Relaxed crystal structures

Ag2GeS3 (P21/c), relaxed in r2SCAN:
{"group": "P2_1/c", "cell": {"a": 6.71, "b": 6.718, "c": 13.428, "beta": 118.13}, "sites": [["Ag", "4e", 0.0178, 0.12, 0.3855], ["Ag", "4e", 0.2634, 0.526, 0.7513], ["Ge", "4e", 0.3362, 0.6601, 0.4976], ["S", "4e", 0.0456, 0.7571, 0.3407], ["S", "4e", 0.3454, 0.1763, 0.0227], ["S", "4e", 0.382, 0.6957, 0.1525]]}

Ag2SiS3 (P21/c), relaxed in PBEsol:
{"group": "P2_1/c", "cell": {"a": 6.499, "b": 6.541, "c": 13.073, "beta": 117.59}, "sites": [["Ag", "4e", 0.0129, 0.113, 0.3933], ["Ag", "4e", 0.2549, 0.5334, 0.7543], ["Si", "4e", 0.3432, 0.6562, 0.5004], ["S", "4e", 0.0505, 0.7503, 0.348], ["S", "4e", 0.3469, 0.1747, 0.0237], ["S", "4e", 0.3934, 0.6995, 0.1538]]}

Ag2PbS3 (P21/c), relaxed in r2SCAN:
{"group": "P2_1/c", "cell": {"a": 7.282, "b": 6.724, "c": 14.693, "beta": 120.36}, "sites": [["Ag", "4e", -0.0014, 0.1904, 0.3389], ["Ag", "4e", 0.2901, 0.4239, 0.7018], ["Pb", "4e", 0.318, 0.6829, 0.4932], ["S", "4e", -0.001, 0.7969, 0.3253], ["S", "4e", 0.3263, 0.2082, 0.0083], ["S", "4e", 0.3519, 0.7256, 0.1666]]}

Ag2GeS3 (P21/c), relaxed in r2SCAN:
{"group": "P2_1/c", "cell": {"a": 6.943, "b": 6.631, "c": 13.728, "beta": 120.17}, "sites": [["Ag", "4e", 0.009, 0.1436, 0.3582], ["Ag", "4e", 0.2746, 0.4738, 0.7164], ["Ge", "4e", 0.3309, 0.6571, 0.4946], ["S", "4e", 0.0427, 0.7615, 0.3378], ["S", "4e", 0.3511, 0.1855, 0.0155], ["S", "4e", 0.3606, 0.7037, 0.1462]]}
